Relaxed point defects in Cd5TeSe4 (P3m1)

Each is one defect in a periodic cell, named by the atoms that it adds and removes. Nearby atoms may have rearranged, and its site needn't be the most stable one. Unless it was free, the lattice is the bulk crystal's, which may come from another functional.

One interstitial Zn atom (Cd40Se32Te8Zn, charge +2), relaxed in r2SCAN+rVV10:
81
Lattice="8.7477 0 0 4.3739 7.5757 0 0 0 35.7115" pbc="T T T"
Cd 2.247 3.865 0.045
Cd 4.595 0.162 0.109
Cd 8.699 0.106 0.206
Cd 6.595 3.732 0.221
Se 6.625 6.373 0.781
Se 8.821 2.595 0.92
Se 4.363 2.598 0.97
Se 10.973 6.321 0.97
Cd 8.758 2.532 3.611
Cd 4.303 2.511 3.671
Cd 10.89 6.267 3.671
Cd 6.51 6.282 3.911
Se 8.704 0.023 4.357
Se 6.549 3.74 4.355
Se 10.913 3.785 4.442
Se 8.728 7.57 4.38
Cd 0.043 0.073 7.082
Cd 4.424 0.059 7.102
Cd 6.62 3.828 7.081
Cd 2.241 3.851 7.147
Se 4.419 2.568 7.838
Se 8.785 2.571 7.847
Se 6.588 6.351 7.801
Se 10.974 6.372 7.839
Cd 4.333 2.506 10.526
Cd 8.701 2.505 10.533
Cd 6.514 6.292 10.502
Cd 10.892 6.3 10.528
Se 6.533 3.787 11.287
Se 10.908 3.784 11.282
Se 8.713 7.568 11.279
Se 13.099 7.568 11.287
Cd 4.415 0.06 13.944
Cd 2.233 3.85 13.947
Cd 0.048 0.062 13.951
Cd 6.608 3.85 13.951
Se 4.404 2.57 14.738
Se 8.777 2.572 14.746
Se 6.589 6.359 14.746
Se 10.962 6.363 14.738
Cd 4.312 2.484 17.376
Cd 8.682 2.486 17.385
Cd 6.488 6.27 17.382
Cd 10.868 6.279 17.376
Se 6.513 3.763 18.212
Se 10.892 3.768 18.192
Se 8.695 7.55 18.202
Se 13.073 7.552 18.212
Cd 0.045 0.042 20.831
Cd 4.404 0.045 20.816
Cd 2.233 3.843 20.806
Cd 6.592 3.849 20.83
Se 4.387 2.553 21.674
Se 8.772 2.564 21.653
Se 6.577 6.345 21.714
Se 10.947 6.346 21.673
Cd 8.721 2.495 24.233
Cd 4.26 2.412 24.255
Cd 6.374 6.195 24.303
Cd 10.781 6.261 24.254
Te 6.489 3.665 25.4
Te 8.605 7.494 25.443
Te 12.983 7.564 25.4
Te 10.892 3.764 25.452
Cd 8.759 0.105 28.133
Cd 6.625 3.776 28.133
Cd 4.516 0.119 28.165
Cd 2.237 3.855 28.195
Se 6.6 6.351 28.884
Se 4.408 2.584 29.148
Se 8.783 2.569 29.14
Se 10.983 6.363 29.141
Cd 6.347 6.18 31.36
Cd 4.215 2.499 31.712
Cd 8.738 2.522 31.716
Cd 10.857 6.197 31.701
Te 8.669 7.526 32.94
Te 6.505 3.759 32.97
Te 10.877 3.769 32.972
Te 13.081 7.551 32.964
Zn 6.557 6.298 34.067

One interstitial Zn atom (Cd90Se72Te18Zn), relaxed in r2SCAN+rVV10:
181
Lattice="13.1216 0 0 6.5608 11.3636 0 0 0 35.7115" pbc="T T T"
Cd 4.328 0.056 0.048
Cd 2.215 3.694 0.027
Cd 6.63 3.824 0.025
Cd 10.924 3.813 0.018
Cd 4.37 7.568 0.015
Cd 8.767 7.55 0.013
Cd 13.167 7.591 0.023
Cd 15.309 11.359 0.006
Cd 0.03 0.014 0.11
Se 10.966 6.328 0.844
Se 15.32 6.257 0.825
Se 13.099 10.121 0.829
Se 17.491 10.092 0.839
Se 8.769 2.511 0.852
Se 4.479 2.577 0.922
Se 13.063 2.554 0.916
Se 6.565 6.332 0.852
Se 8.751 10.03 0.916
Cd 8.74 2.515 3.498
Cd 6.554 6.299 3.499
Cd 10.928 6.3 3.491
Cd 15.304 6.29 3.474
Cd 13.111 10.094 3.478
Cd 17.478 10.084 3.486
Cd 4.387 2.525 3.56
Cd 13.092 2.522 3.557
Cd 8.737 10.063 3.558
Se 2.182 3.781 4.337
Se 4.366 7.564 4.312
Se 13.126 7.57 4.303
Se 19.667 11.348 4.329
Se 10.934 11.352 4.335
Se 15.302 11.355 4.316
Se 6.582 3.793 4.356
Se 10.911 3.793 4.352
Se 8.746 7.541 4.352
Cd 13.134 7.58 6.947
Cd 4.389 0.001 6.978
Cd 8.754 0.004 6.959
Cd 2.196 3.797 6.98
Cd 6.584 3.8 6.996
Cd 10.934 3.799 6.993
Cd 4.38 7.577 6.955
Cd 8.758 7.569 6.992
Cd 6.559 11.361 6.972
Se 4.382 2.527 7.794
Se 8.755 2.515 7.813
Se 13.124 2.523 7.792
Se 6.557 6.321 7.812
Se 10.951 6.32 7.81
Se 15.312 6.319 7.795
Se 8.75 10.101 7.792
Se 13.131 10.095 7.794
Se 17.491 10.095 7.793
Cd 4.365 2.515 10.437
Cd 13.113 2.514 10.435
Cd 15.3 6.307 10.439
Cd 8.738 10.092 10.435
Cd 13.116 10.089 10.438
Cd 17.483 10.089 10.436
Cd 8.739 2.511 10.457
Cd 6.548 6.307 10.455
Cd 10.931 6.306 10.453
Se 6.556 3.782 11.273
Se 10.933 3.781 11.272
Se 15.304 3.784 11.264
Se 8.744 7.572 11.271
Se 13.122 7.572 11.278
Se 17.487 7.573 11.278
Se 10.932 11.356 11.264
Se 15.305 11.353 11.278
Se 19.676 11.356 11.265
Cd 0.007 0.005 13.91
Cd 4.384 0.005 13.909
Cd 8.757 0.002 13.923
Cd 2.195 3.796 13.909
Cd 6.569 3.793 13.918
Cd 10.945 3.793 13.917
Cd 4.38 7.583 13.924
Cd 8.757 7.584 13.917
Cd 13.134 7.584 13.924
Se 4.376 2.526 14.745
Se 8.753 2.527 14.75
Se 13.128 2.526 14.746
Se 6.566 6.316 14.75
Se 10.94 6.316 14.749
Se 8.752 10.106 14.746
Se 15.313 6.313 14.757
Se 13.124 10.104 14.757
Se 17.502 10.104 14.757
Cd 4.369 2.52 17.391
Cd 8.745 2.519 17.398
Cd 13.12 2.519 17.393
Cd 6.555 6.31 17.398
Cd 10.934 6.31 17.396
Cd 15.305 6.31 17.406
Cd 8.743 10.099 17.393
Cd 13.119 10.096 17.406
Cd 17.493 10.097 17.405
Se 0.004 0.002 18.233
Se 4.373 0.001 18.23
Se 8.75 0 18.236
Se 2.188 3.785 18.23
Se 6.56 3.786 18.226
Se 10.938 3.787 18.226
Se 4.376 7.576 18.237
Se 8.749 7.577 18.225
Se 13.122 7.575 18.239
Cd 0.023 0.013 20.88
Cd 4.383 0.012 20.876
Cd 8.763 0.013 20.886
Cd 2.202 3.789 20.876
Cd 6.571 3.794 20.872
Cd 10.952 3.795 20.871
Cd 4.393 7.581 20.887
Cd 8.762 7.586 20.87
Cd 13.133 7.582 20.889
Se 4.384 2.529 21.718
Se 8.758 2.536 21.707
Se 13.131 2.531 21.72
Se 6.578 6.313 21.708
Se 10.938 6.313 21.708
Se 15.32 6.311 21.704
Se 8.759 10.104 21.719
Se 13.127 10.109 21.702
Se 17.512 10.109 21.701
Cd 8.745 2.531 24.34
Cd 6.571 6.297 24.342
Cd 10.905 6.29 24.342
Cd 15.307 6.281 24.337
Cd 13.102 10.106 24.336
Cd 17.51 10.103 24.333
Cd 4.363 2.513 24.352
Cd 13.116 2.511 24.353
Cd 8.737 10.093 24.352
Te 4.379 7.572 25.434
Te 13.114 7.567 25.417
Te 15.312 11.362 25.437
Te 2.184 3.775 25.495
Te 6.558 3.78 25.483
Te 10.936 3.778 25.494
Te 8.745 7.574 25.496
Te 6.564 11.361 25.501
Te 10.926 11.359 25.491
Cd 8.798 0.036 28.243
Cd 4.431 7.605 28.241
Cd 13.136 7.585 28.218
Cd 0.045 0.026 28.321
Cd 4.403 0.027 28.312
Cd 2.224 3.802 28.318
Cd 6.595 3.808 28.3
Cd 10.967 3.806 28.313
Cd 8.781 7.597 28.315
Se 15.34 6.357 29.044
Se 13.173 10.106 29.045
Se 8.773 2.536 29.141
Se 6.584 6.329 29.14
Se 10.969 6.331 29.14
Se 17.519 10.114 29.092
Se 4.407 2.542 29.156
Se 13.15 2.542 29.165
Se 8.778 10.118 29.168
Cd 15.324 6.437 31.657
Cd 13.231 10.05 31.657
Cd 17.475 10.079 31.713
Cd 4.372 2.524 31.799
Cd 8.742 2.517 31.776
Cd 13.136 2.536 31.806
Cd 6.56 6.307 31.775
Cd 10.95 6.31 31.778
Cd 8.773 10.104 31.809
Te 15.325 3.919 32.839
Te 6.571 3.792 32.917
Te 10.936 3.789 32.912
Te 4.389 7.589 32.903
Te 8.76 7.57 32.909
Te 13.133 7.582 32.908
Te 11.058 11.317 32.855
Te 19.654 11.344 32.92
Te 15.334 11.357 32.893
Zn 2.211 1.26 34.308

One interstitial Zn atom (Cd90Se72Te18Zn, charge +1, atomic moments summing to 0.6 μB), relaxed in r2SCAN+rVV10:
181
Lattice="13.1216 0 0 6.5608 11.3636 0 0 0 35.7115" pbc="T T T"
Cd 8.771 0.018 0.042
Cd 10.938 3.813 0.048
Cd 4.4 7.588 0.044
Cd 8.771 7.563 0.049
Cd 4.398 0.006 0.123
Cd 2.205 3.805 0.117
Cd 6.6 3.81 0.053
Cd 13.145 7.589 0.063
Cd 0.011 0.006 0.151
Se 4.414 2.548 0.893
Se 8.766 2.531 0.878
Se 13.112 2.552 0.9
Se 6.575 6.325 0.879
Se 10.959 6.325 0.882
Se 15.331 6.332 0.879
Se 8.766 10.075 0.9
Se 13.151 10.11 0.88
Se 17.497 10.102 0.888
Cd 8.732 2.508 3.538
Cd 6.544 6.295 3.538
Cd 10.919 6.296 3.543
Cd 15.295 6.302 3.545
Cd 13.112 10.084 3.546
Cd 4.365 2.513 3.562
Cd 13.097 2.517 3.568
Cd 8.734 10.069 3.569
Cd 17.474 10.081 3.555
Se 15.297 3.779 4.344
Se 13.109 7.562 4.345
Se 10.926 11.348 4.343
Se 19.669 11.349 4.341
Se 6.555 3.777 4.353
Se 10.914 3.779 4.357
Se 4.365 7.56 4.352
Se 8.735 7.55 4.357
Se 15.296 11.354 4.353
Cd 0.013 0.009 7.001
Cd 4.392 0.01 7.003
Cd 8.761 0.013 7.011
Cd 2.203 3.801 7.004
Cd 6.58 3.8 7.01
Cd 10.946 3.801 7.014
Cd 4.391 7.584 7.01
Cd 8.763 7.581 7.014
Cd 13.139 7.587 7.002
Se 4.386 2.533 7.807
Se 8.76 2.533 7.821
Se 13.134 2.532 7.806
Se 6.572 6.32 7.821
Se 10.95 6.323 7.817
Se 15.32 6.321 7.813
Se 8.759 10.109 7.806
Se 13.133 10.108 7.813
Se 17.507 10.108 7.812
Cd 4.36 2.512 10.461
Cd 8.734 2.512 10.474
Cd 13.108 2.511 10.46
Cd 6.547 6.299 10.474
Cd 10.922 6.3 10.471
Cd 15.294 6.299 10.468
Cd 8.733 10.088 10.46
Cd 13.107 10.087 10.468
Cd 17.482 10.088 10.467
Se 6.549 3.776 11.279
Se 10.927 3.777 11.277
Se 15.298 3.777 11.273
Se 8.738 7.568 11.277
Se 13.112 7.566 11.279
Se 17.484 7.566 11.279
Se 10.923 11.353 11.273
Se 15.298 11.352 11.279
Se 19.673 11.354 11.274
Cd 0.02 0.016 13.924
Cd 4.393 0.016 13.924
Cd 8.767 0.015 13.929
Cd 2.206 3.804 13.924
Cd 6.58 3.804 13.93
Cd 10.956 3.803 13.927
Cd 4.393 7.593 13.93
Cd 8.767 7.594 13.927
Cd 13.142 7.593 13.929
Se 4.389 2.537 14.747
Se 8.764 2.538 14.749
Se 13.139 2.537 14.748
Se 6.577 6.327 14.748
Se 10.951 6.326 14.747
Se 15.325 6.325 14.749
Se 8.764 10.115 14.748
Se 13.136 10.115 14.749
Se 17.513 10.115 14.75
Cd 4.36 2.513 17.394
Cd 8.734 2.513 17.397
Cd 13.109 2.512 17.396
Cd 6.547 6.302 17.397
Cd 10.922 6.302 17.395
Cd 15.296 6.301 17.397
Cd 8.734 10.09 17.396
Cd 13.108 10.089 17.397
Cd 17.483 10.09 17.399
Se 6.551 3.779 18.225
Se 10.926 3.78 18.224
Se 15.3 3.779 18.224
Se 8.739 7.568 18.224
Se 13.112 7.567 18.226
Se 17.486 7.568 18.228
Se 10.926 11.356 18.225
Se 15.299 11.355 18.227
Se 19.674 11.356 18.228
Cd 0.029 0.021 20.873
Cd 4.401 0.021 20.868
Cd 8.775 0.021 20.872
Cd 2.216 3.807 20.867
Cd 6.585 3.807 20.868
Cd 10.962 3.81 20.867
Cd 4.402 7.596 20.872
Cd 8.776 7.595 20.867
Cd 13.147 7.595 20.87
Se 4.396 2.541 21.712
Se 8.771 2.544 21.705
Se 13.145 2.543 21.707
Se 6.585 6.328 21.705
Se 10.956 6.329 21.709
Se 15.332 6.328 21.704
Se 8.772 10.117 21.707
Se 13.144 10.118 21.705
Se 17.52 10.118 21.706
Cd 4.36 2.505 24.338
Cd 8.735 2.514 24.331
Cd 13.11 2.51 24.332
Cd 6.553 6.293 24.332
Cd 10.911 6.29 24.337
Cd 15.296 6.286 24.33
Cd 8.738 10.084 24.332
Cd 13.103 10.087 24.331
Cd 17.486 10.086 24.333
Te 2.181 3.773 25.486
Te 6.555 3.776 25.478
Te 10.929 3.773 25.481
Te 4.369 7.563 25.465
Te 8.738 7.567 25.48
Te 13.114 7.562 25.461
Te 6.559 11.354 25.475
Te 10.927 11.351 25.486
Te 15.302 11.355 25.465
Cd 0.059 0.038 28.272
Cd 4.413 0.028 28.288
Cd 8.802 0.043 28.261
Cd 2.229 3.815 28.288
Cd 6.612 3.821 28.278
Cd 10.978 3.819 28.283
Cd 4.434 7.609 28.26
Cd 8.794 7.602 28.283
Cd 13.161 7.603 28.257
Se 4.415 2.551 29.136
Se 8.787 2.553 29.14
Se 13.162 2.551 29.148
Se 6.602 6.337 29.138
Se 10.977 6.339 29.137
Se 15.353 6.348 29.115
Se 8.788 10.125 29.149
Se 13.171 10.126 29.115
Se 17.543 10.132 29.111
Cd 4.411 2.536 31.747
Cd 15.309 6.443 31.722
Cd 13.237 10.018 31.72
Cd 17.445 10.063 31.716
Cd 8.728 2.524 31.759
Cd 13.078 2.548 31.762
Cd 6.567 6.285 31.757
Cd 10.908 6.28 31.755
Cd 8.761 10.031 31.763
Te 8.772 0.008 32.921
Te 6.564 3.783 32.941
Te 10.915 3.778 32.936
Te 15.315 3.847 32.92
Te 8.747 7.545 32.937
Te 13.087 7.546 32.946
Te 4.407 7.582 32.925
Te 10.998 11.329 32.923
Te 6.564 11.352 32.955
Zn 2.232 1.271 34.002
